Relaxed structures from a DFT study of Mg at the coincidence interface of Cu(111) with Ti-terminated TiN(111)

They can include metastable forms and reference structures, such as a clean host or a free molecule. Learned potentials proposed many of the starting structures, and made any amorphous part.

A slab (Cu84MgN27Ti36, net moment 4.2 μB), relaxed in r2SCAN with the first 30 atoms held:
148
Lattice="7.5849 4.3791 0 -7.5849 4.3791 0 0 0 34.93" pbc="T T F"
N -1.696 2.94 12.618
N 3.361 2.94 12.618
N 0.833 7.319 12.618
N 0.833 1.48 12.66
N -4.224 4.399 12.66
N 0.833 4.399 12.66
N 5.889 4.399 12.66
N -1.696 5.859 12.66
N 3.361 5.859 12.66
Ti -2.523 1.507 13.802
Ti 2.534 1.507 13.802
Ti -0.041 2.94 13.802
Ti 5.015 2.94 13.802
Ti -2.523 4.372 13.802
Ti 2.534 4.372 13.802
Ti 0.006 5.886 13.802
Ti 2.487 7.319 13.802
Ti 0.006 8.751 13.802
Cu -1.696 2.94 16.009
Cu 3.361 2.94 16.009
Cu 0.833 7.319 16.009
Cu -0.502 0.866 16.082
Cu -4.089 2.943 16.082
Cu 0.968 2.943 16.082
Cu -5.553 5.011 16.082
Cu -0.496 5.011 16.082
Cu 4.561 5.011 16.082
Cu -3.03 5.244 16.082
Cu 2.026 5.245 16.082
Cu -1.56 7.322 16.082
Mg -1.692 2.936 4.213
Ti -0.019 0.035 6.48
Ti -2.538 1.478 6.532
Ti 2.518 1.478 6.488
Ti -5.049 2.939 6.481
Ti -0.009 2.939 6.532
Ti 5.048 2.939 6.488
Ti -2.538 4.399 6.531
Ti 2.518 4.4 6.488
Ti -0.018 5.843 6.481
N -5.911 4.395 7.639
N 1.674 5.862 7.639
N -0.848 7.318 7.639
N -0.85 1.475 7.666
N -3.385 2.939 7.665
N 1.685 2.939 7.657
N -0.85 4.403 7.666
N 4.199 4.391 7.657
N -3.385 5.866 7.657
Ti 0.834 1.475 8.877
Ti -1.695 2.939 8.899
Ti 3.361 2.939 8.877
Ti -4.228 4.398 8.876
Ti 0.834 4.403 8.877
Ti 5.892 4.396 8.877
Ti -1.693 5.862 8.877
Ti 3.357 5.859 8.877
Ti 0.833 7.318 8.865
N -0.009 0.018 10.146
N 2.519 1.48 10.15
N -5.068 2.939 10.146
N 5.046 2.939 10.15
N 2.519 4.399 10.15
N -0.009 5.86 10.146
N -2.539 1.478 10.152
N -0.008 2.939 10.152
N -2.539 4.401 10.152
Ti -0.85 1.475 11.426
Ti -3.387 2.94 11.425
Ti 1.67 2.94 11.423
Ti -5.908 4.403 11.421
Ti -0.85 4.404 11.425
Ti 4.206 4.404 11.423
Ti -3.379 5.855 11.423
Ti 1.677 5.856 11.421
Ti -0.857 7.319 11.421
Cu -2.936 2.19 18.154
Cu -0.421 2.241 18.154
Cu 2.12 2.19 18.154
Cu -6.779 4.393 18.155
Cu -4.222 4.401 18.158
Cu -1.723 4.393 18.154
Cu 0.835 4.401 18.158
Cu 3.334 4.393 18.154
Cu 5.891 4.401 18.158
Cu -2.949 6.62 18.154
Cu -0.408 6.569 18.154
Cu 2.107 6.62 18.154
Cu -1.688 1.482 20.222
Cu 0.836 1.48 20.215
Cu -5.488 3.675 20.222
Cu -2.961 3.666 20.222
Cu -0.431 3.675 20.222
Cu 2.095 3.667 20.223
Cu 4.625 3.675 20.222
Cu -4.216 5.861 20.222
Cu -1.693 5.859 20.215
Cu 0.84 5.861 20.222
Cu 3.364 5.859 20.215
Cu -0.433 8.046 20.223
Cu -0.429 0.751 22.286
Cu -4.223 2.94 22.286
Cu -1.694 2.941 22.285
Cu 0.834 2.94 22.286
Cu 3.363 2.941 22.285
Cu -5.486 5.132 22.285
Cu -2.957 5.13 22.286
Cu -0.43 5.132 22.285
Cu 2.1 5.13 22.286
Cu 4.627 5.131 22.285
Cu -1.695 7.319 22.286
Cu 0.834 7.32 22.285
Cu -2.956 2.213 24.351
Cu -0.427 2.212 24.352
Cu 2.101 2.213 24.351
Cu -6.748 4.402 24.351
Cu -4.22 4.402 24.351
Cu -1.691 4.402 24.351
Cu 0.837 4.402 24.351
Cu 3.365 4.402 24.351
Cu 5.893 4.402 24.351
Cu -2.955 6.591 24.352
Cu -0.427 6.592 24.351
Cu 2.101 6.591 24.352
Cu -1.688 1.485 26.411
Cu 0.84 1.484 26.41
Cu -5.481 3.674 26.411
Cu -2.953 3.674 26.41
Cu -0.424 3.674 26.411
Cu 2.104 3.674 26.41
Cu 4.632 3.674 26.411
Cu -4.217 5.864 26.411
Cu -1.688 5.863 26.41
Cu 0.84 5.864 26.411
Cu 3.369 5.863 26.41
Cu -0.424 8.054 26.41
Cu -0.425 0.755 28.452
Cu -4.217 2.944 28.452
Cu -1.689 2.944 28.453
Cu 0.839 2.944 28.452
Cu 3.368 2.944 28.453
Cu -5.481 5.134 28.452
Cu -2.953 5.134 28.452
Cu -0.425 5.134 28.452
Cu 2.104 5.134 28.452
Cu 4.632 5.133 28.452
Cu -1.689 7.323 28.452
Cu 0.839 7.323 28.453

A slab (Cu84MgN27Ti36, net moment 4.2 μB), relaxed in r2SCAN with the first 30 atoms held:
148
Lattice="7.5849 4.3791 0 -7.5849 4.3791 0 0 0 34.93" pbc="T T F"
N -1.696 2.94 12.618
N 3.361 2.94 12.618
N 0.833 7.319 12.618
N 0.833 1.48 12.66
N -4.224 4.399 12.66
N 0.833 4.399 12.66
N 5.889 4.399 12.66
N -1.696 5.859 12.66
N 3.361 5.859 12.66
Ti -2.523 1.507 13.802
Ti 2.534 1.507 13.802
Ti -0.041 2.94 13.802
Ti 5.015 2.94 13.802
Ti -2.523 4.372 13.802
Ti 2.534 4.372 13.802
Ti 0.006 5.886 13.802
Ti 2.487 7.319 13.802
Ti 0.006 8.751 13.802
Cu -1.696 2.94 16.009
Cu 3.361 2.94 16.009
Cu 0.833 7.319 16.009
Cu -0.502 0.866 16.082
Cu -4.089 2.943 16.082
Cu 0.968 2.943 16.082
Cu -5.553 5.011 16.082
Cu -0.496 5.011 16.082
Cu 4.561 5.011 16.082
Cu -3.03 5.244 16.082
Cu 2.026 5.245 16.082
Cu -1.56 7.322 16.082
Mg -0.868 1.492 4.201
Ti -0.015 0.029 6.536
Ti -2.527 1.479 6.54
Ti 2.503 1.48 6.478
Ti -5.068 2.936 6.487
Ti -0.015 2.929 6.539
Ti 5.054 2.953 6.478
Ti -2.529 4.384 6.478
Ti 2.517 4.401 6.487
Ti -0.006 5.859 6.487
N -3.381 5.858 7.631
N 1.676 5.858 7.647
N -0.852 1.479 7.688
N -3.387 2.945 7.653
N 1.684 2.942 7.653
N -5.901 4.396 7.652
N -0.854 4.407 7.653
N 4.198 4.393 7.653
N -0.854 7.31 7.652
Ti 0.835 1.479 8.889
Ti -1.696 2.94 8.893
Ti 3.363 2.937 8.87
Ti -4.222 4.401 8.865
Ti 0.836 4.403 8.874
Ti 5.889 4.397 8.889
Ti -1.698 5.858 8.866
Ti 3.356 5.858 8.875
Ti 0.836 7.314 8.878
N 2.523 1.48 10.149
N -5.066 2.941 10.146
N 5.044 2.936 10.149
N -2.54 4.402 10.149
N 2.52 4.397 10.146
N -0.011 5.859 10.146
N -0.009 0.018 10.154
N -2.539 1.48 10.154
N -0.01 2.941 10.154
Ti -0.85 1.476 11.43
Ti -3.387 2.94 11.422
Ti 1.671 2.94 11.422
Ti -5.906 4.403 11.422
Ti -0.85 4.404 11.422
Ti 4.206 4.403 11.422
Ti -3.379 5.855 11.422
Ti 1.678 5.855 11.422
Ti -0.858 7.318 11.422
Cu -2.936 2.19 18.154
Cu -0.421 2.241 18.154
Cu 2.12 2.19 18.154
Cu -6.779 4.393 18.155
Cu -4.222 4.401 18.158
Cu -1.722 4.393 18.155
Cu 0.835 4.401 18.158
Cu 3.334 4.393 18.154
Cu 5.892 4.401 18.158
Cu -2.949 6.62 18.154
Cu -0.408 6.569 18.154
Cu 2.107 6.62 18.154
Cu -1.688 1.482 20.222
Cu 0.836 1.48 20.215
Cu -5.488 3.675 20.222
Cu -2.961 3.666 20.223
Cu -0.431 3.675 20.222
Cu 2.095 3.667 20.223
Cu 4.625 3.675 20.222
Cu -4.216 5.861 20.222
Cu -1.693 5.859 20.215
Cu 0.84 5.861 20.222
Cu 3.364 5.859 20.215
Cu -0.433 8.046 20.223
Cu -0.429 0.751 22.286
Cu -4.223 2.94 22.286
Cu -1.694 2.941 22.285
Cu 0.834 2.94 22.286
Cu 3.363 2.941 22.285
Cu -5.486 5.131 22.285
Cu -2.957 5.13 22.286
Cu -0.43 5.132 22.285
Cu 2.1 5.13 22.286
Cu 4.627 5.131 22.285
Cu -1.695 7.319 22.286
Cu 0.834 7.32 22.285
Cu -2.955 2.213 24.351
Cu -0.427 2.212 24.352
Cu 2.101 2.213 24.351
Cu -6.748 4.402 24.351
Cu -4.22 4.402 24.351
Cu -1.691 4.402 24.351
Cu 0.837 4.402 24.351
Cu 3.365 4.402 24.351
Cu 5.893 4.402 24.351
Cu -2.955 6.591 24.352
Cu -0.427 6.592 24.351
Cu 2.101 6.591 24.352
Cu -1.688 1.485 26.411
Cu 0.84 1.484 26.41
Cu -5.481 3.674 26.411
Cu -2.953 3.674 26.41
Cu -0.424 3.674 26.411
Cu 2.104 3.674 26.41
Cu 4.633 3.674 26.411
Cu -4.217 5.864 26.411
Cu -1.688 5.863 26.41
Cu 0.84 5.864 26.411
Cu 3.369 5.863 26.41
Cu -0.424 8.053 26.41
Cu -0.424 0.755 28.452
Cu -4.217 2.944 28.452
Cu -1.689 2.944 28.453
Cu 0.839 2.944 28.452
Cu 3.368 2.944 28.453
Cu -5.481 5.134 28.452
Cu -2.953 5.134 28.452
Cu -0.424 5.134 28.452
Cu 2.104 5.134 28.452
Cu 4.632 5.133 28.452
Cu -1.689 7.323 28.452
Cu 0.84 7.323 28.453

A slab (Cu83MgN27Ti36, net moment 5.6 μB), relaxed in r2SCAN with the first 30 atoms held:
147
Lattice="7.5849 4.3791 0 -7.5849 4.3791 0 0 0 34.93" pbc="T T F"
N -1.696 2.94 12.618
N 3.361 2.94 12.618
N 0.833 7.319 12.618
N 0.833 1.48 12.66
N -4.224 4.399 12.66
N 0.833 4.399 12.66
N 5.889 4.399 12.66
N -1.696 5.859 12.66
N 3.361 5.859 12.66
Ti -2.523 1.507 13.802
Ti 2.534 1.507 13.802
Ti -0.041 2.94 13.802
Ti 5.015 2.94 13.802
Ti -2.523 4.372 13.802
Ti 2.534 4.372 13.802
Ti 0.006 5.886 13.802
Ti 2.487 7.319 13.802
Ti 0.006 8.751 13.802
Cu -1.696 2.94 16.009
Cu 3.361 2.94 16.009
Cu 0.833 7.319 16.009
Cu -0.502 0.866 16.082
Cu -4.089 2.943 16.082
Cu 0.968 2.943 16.082
Cu -5.553 5.011 16.082
Cu -0.496 5.011 16.082
Cu 4.561 5.011 16.082
Cu -3.03 5.244 16.082
Cu 2.026 5.245 16.082
Cu -1.56 7.322 16.082
Ti -0.01 0.019 6.502
Ti -2.538 1.48 6.502
Ti 2.519 1.48 6.502
Ti -5.067 2.939 6.502
Ti -0.01 2.939 6.502
Ti 5.047 2.939 6.502
Ti -2.538 4.399 6.502
Ti 2.519 4.398 6.502
Ti -0.01 5.859 6.502
N -0.853 1.479 7.655
N -3.381 2.939 7.655
N 1.676 2.939 7.655
N -5.909 4.399 7.655
N -0.853 4.399 7.655
N 4.204 4.399 7.655
N -3.381 5.859 7.655
N 1.676 5.859 7.655
N -0.852 7.318 7.655
Ti 0.833 1.479 8.877
Ti -1.695 2.939 8.881
Ti 3.361 2.939 8.881
Ti -4.224 4.399 8.876
Ti 0.833 4.399 8.877
Ti 5.89 4.399 8.877
Ti -1.695 5.858 8.877
Ti 3.361 5.858 8.877
Ti 0.833 7.318 8.881
N -0.01 0.019 10.149
N -2.538 1.48 10.149
N 2.519 1.48 10.149
N -5.067 2.939 10.149
N -0.011 2.939 10.149
N 5.046 2.939 10.149
N -2.538 4.399 10.149
N 2.519 4.399 10.149
N -0.009 5.859 10.149
Ti -0.85 1.476 11.424
Ti -3.386 2.94 11.424
Ti 1.671 2.939 11.424
Ti -5.907 4.404 11.424
Ti -0.85 4.404 11.424
Ti 4.206 4.404 11.424
Ti -3.379 5.855 11.424
Ti 1.678 5.855 11.424
Ti -0.858 7.319 11.424
Cu -2.936 2.189 18.154
Cu -0.42 2.241 18.155
Cu 2.121 2.19 18.155
Cu -6.779 4.394 18.155
Cu -4.221 4.401 18.158
Cu -1.721 4.392 18.155
Cu 0.835 4.401 18.159
Cu 3.334 4.392 18.154
Cu 5.892 4.401 18.158
Cu -2.948 6.62 18.154
Cu -0.407 6.569 18.154
Cu 2.108 6.62 18.154
Cu -1.688 1.482 20.222
Cu 0.837 1.482 20.216
Cu -5.487 3.677 20.221
Cu -2.96 3.666 20.221
Cu -0.429 3.675 20.224
Cu 2.095 3.666 20.224
Cu 4.625 3.675 20.221
Cu -4.215 5.861 20.221
Cu -1.691 5.859 20.213
Cu 0.841 5.862 20.221
Cu 3.363 5.859 20.213
Cu -0.432 8.048 20.221
Cu -0.427 0.755 22.287
Cu -4.222 2.941 22.28
Cu -1.69 2.941 22.286
Cu 0.835 2.941 22.294
Cu 3.362 2.941 22.287
Cu -5.485 5.134 22.286
Cu -2.953 5.13 22.283
Cu -0.427 5.131 22.286
Cu 2.099 5.13 22.287
Cu 4.626 5.131 22.282
Cu -1.693 7.32 22.28
Cu 0.836 7.324 22.282
Cu -2.955 2.213 24.344
Cu -4.22 4.403 24.343
Cu 5.893 4.403 24.343
Cu -2.956 6.591 24.344
Cu -0.427 6.592 24.343
Cu 2.1 6.592 24.344
Cu -0.425 2.214 24.364
Cu 2.099 2.214 24.363
Cu -6.748 4.406 24.351
Cu -1.688 4.4 24.351
Cu 0.836 4.4 24.363
Cu 3.362 4.4 24.352
Cu -1.684 1.488 26.406
Cu 0.841 1.495 26.442
Cu -5.482 3.67 26.398
Cu -2.955 3.679 26.398
Cu -0.414 3.67 26.442
Cu 2.096 3.67 26.442
Cu 4.637 3.679 26.399
Cu -4.219 5.867 26.406
Cu -1.692 5.865 26.398
Cu 0.841 5.861 26.405
Cu 3.375 5.865 26.398
Cu -0.422 8.049 26.398
Cu -0.45 0.717 28.442
Cu -4.216 2.945 28.448
Cu -1.734 2.942 28.443
Cu 3.416 2.943 28.443
Cu -5.453 5.096 28.442
Cu -0.444 5.177 28.442
Cu 2.126 5.177 28.442
Cu -1.687 7.324 28.448
Cu -2.948 5.134 28.45
Cu 4.63 5.133 28.452
Cu 0.841 7.329 28.451
Mg 0.841 2.945 28.991

A slab (Cu83MgN27Ti36, net moment 5.6 μB), relaxed in r2SCAN with the first 30 atoms held:
147
Lattice="7.5849 4.3791 0 -7.5849 4.3791 0 0 0 34.93" pbc="T T F"
N -1.696 2.94 12.618
N 3.361 2.94 12.618
N 0.833 7.319 12.618
N 0.833 1.48 12.66
N -4.224 4.399 12.66
N 0.833 4.399 12.66
N 5.889 4.399 12.66
N -1.696 5.859 12.66
N 3.361 5.859 12.66
Ti -2.523 1.507 13.802
Ti 2.534 1.507 13.802
Ti -0.041 2.94 13.802
Ti 5.015 2.94 13.802
Ti -2.523 4.372 13.802
Ti 2.534 4.372 13.802
Ti 0.006 5.886 13.802
Ti 2.487 7.319 13.802
Ti 0.006 8.751 13.802
Cu -1.696 2.94 16.009
Cu 3.361 2.94 16.009
Cu 0.833 7.319 16.009
Cu -0.502 0.866 16.082
Cu -4.089 2.943 16.082
Cu 0.968 2.943 16.082
Cu -5.553 5.011 16.082
Cu -0.496 5.011 16.082
Cu 4.561 5.011 16.082
Cu -3.03 5.244 16.082
Cu 2.026 5.245 16.082
Cu -1.56 7.322 16.082
Ti -0.009 0.019 6.501
Ti -2.538 1.479 6.501
Ti 2.519 1.479 6.501
Ti -5.066 2.939 6.501
Ti -0.01 2.939 6.501
Ti 5.047 2.939 6.501
Ti -2.538 4.398 6.501
Ti 2.519 4.398 6.501
Ti -0.009 5.858 6.501
N -0.852 1.479 7.655
N -3.38 2.939 7.655
N 1.676 2.939 7.655
N -5.909 4.398 7.655
N -0.852 4.398 7.655
N 4.204 4.398 7.655
N -3.381 5.858 7.655
N 1.676 5.858 7.655
N -0.852 7.318 7.655
Ti 0.833 1.479 8.877
Ti -1.695 2.939 8.88
Ti 3.361 2.939 8.88
Ti -4.223 4.398 8.876
Ti 0.833 4.398 8.876
Ti 5.89 4.398 8.876
Ti -1.695 5.858 8.877
Ti 3.361 5.858 8.877
Ti 0.833 7.318 8.88
N -0.01 0.019 10.149
N -2.538 1.48 10.149
N 2.519 1.48 10.149
N -5.067 2.939 10.149
N -0.01 2.939 10.149
N 5.046 2.939 10.149
N -2.538 4.398 10.149
N 2.519 4.398 10.149
N -0.009 5.859 10.149
Ti -0.85 1.476 11.424
Ti -3.386 2.939 11.424
Ti 1.671 2.939 11.424
Ti -5.907 4.404 11.424
Ti -0.85 4.404 11.424
Ti 4.206 4.404 11.424
Ti -3.379 5.855 11.424
Ti 1.678 5.855 11.424
Ti -0.858 7.319 11.424
Cu -2.934 2.191 18.153
Cu -0.419 2.241 18.154
Cu 2.122 2.191 18.153
Cu -6.778 4.393 18.156
Cu -4.221 4.402 18.159
Cu -1.722 4.394 18.154
Cu 0.837 4.402 18.158
Cu 3.336 4.394 18.155
Cu 5.893 4.402 18.159
Cu -2.948 6.621 18.155
Cu -0.406 6.569 18.153
Cu 2.11 6.621 18.155
Cu -1.685 1.484 20.221
Cu 0.838 1.482 20.214
Cu -5.485 3.678 20.226
Cu -2.959 3.67 20.222
Cu -0.429 3.678 20.219
Cu 2.098 3.67 20.222
Cu 4.628 3.678 20.226
Cu -4.217 5.866 20.221
Cu -1.69 5.862 20.214
Cu 0.844 5.864 20.221
Cu 3.371 5.864 20.214
Cu -0.43 8.044 20.222
Cu -0.425 0.745 22.278
Cu -4.215 2.946 22.291
Cu -1.689 2.945 22.282
Cu 0.837 2.944 22.283
Cu 3.363 2.947 22.291
Cu -5.487 5.138 22.29
Cu -2.962 5.139 22.278
Cu -0.426 5.134 22.282
Cu 2.113 5.139 22.278
Cu 4.635 5.137 22.29
Cu -1.691 7.318 22.291
Cu 0.839 7.319 22.292
Cu -0.425 2.192 24.334
Cu -1.71 4.417 24.333
Cu 0.861 4.418 24.332
Cu -2.942 2.223 24.368
Cu 2.092 2.223 24.367
Cu -6.748 4.395 24.355
Cu -4.226 4.413 24.354
Cu 3.376 4.412 24.356
Cu 5.897 4.395 24.354
Cu -2.963 6.598 24.356
Cu -0.425 6.582 24.368
Cu 2.114 6.599 24.356
Cu -1.711 1.454 26.432
Cu 0.87 1.455 26.431
Cu -5.477 3.68 26.422
Cu -2.993 3.674 26.431
Cu 2.152 3.675 26.432
Cu 4.637 3.678 26.422
Cu -4.208 5.867 26.425
Cu -1.701 5.908 26.431
Cu 0.863 5.909 26.433
Cu 3.368 5.866 26.425
Cu -0.42 8.064 26.425
Mg -0.42 3.679 26.482
Cu -0.42 0.782 28.466
Cu -4.226 2.939 28.476
Cu 3.387 2.94 28.477
Cu -5.46 5.132 28.476
Cu -2.929 5.128 28.466
Cu 2.09 5.128 28.468
Cu 4.621 5.132 28.477
Cu -1.682 7.346 28.476
Cu 0.843 7.347 28.477
Cu -1.711 2.934 28.573
Cu 0.872 2.934 28.572
Cu -0.419 5.171 28.572
